Relaxed structures from a DFT study of a free-standing (001) film of 10 cation layers cut from rutile (P42/mnm) TiO2; bare

They can include metastable forms, forms that only their symmetry keeps from distorting, and reference structures, such as a clean host or a free molecule. Many lattices were held, and may come from another functional. Learned potentials proposed many of the starting structures, and made any amorphous part.

A film (20 O and 10 Ti atoms), relaxed in r2SCAN+rVV10:
30
Lattice="4.5839 0 0 0 4.5839 0 0 0 27.5" pbc="T T F"
O 1.279 1.285 7.005
O 3.246 3.251 7.005
Ti 4.555 4.56 7.385
Ti 2.263 2.268 8.201
O 3.631 0.899 8.584
O 0.894 3.636 8.583
O 1.351 1.356 9.997
O 3.174 3.179 9.997
Ti 4.554 4.559 10.257
Ti 2.262 2.267 11.312
O 3.647 0.883 11.549
O 0.878 3.652 11.549
O 1.357 1.362 12.984
O 3.169 3.174 12.984
Ti 4.555 4.561 13.193
Ti 2.263 2.269 14.309
O 3.648 0.882 14.518
O 0.877 3.654 14.518
O 1.355 1.36 15.952
O 3.17 3.175 15.952
Ti 4.555 4.56 16.189
Ti 2.263 2.267 17.244
O 3.642 0.887 17.504
O 0.882 3.647 17.504
O 1.338 1.344 18.918
O 3.186 3.191 18.918
Ti 4.553 4.56 19.302
Ti 2.261 2.268 20.117
O 3.569 0.959 20.495
O 0.953 3.576 20.495
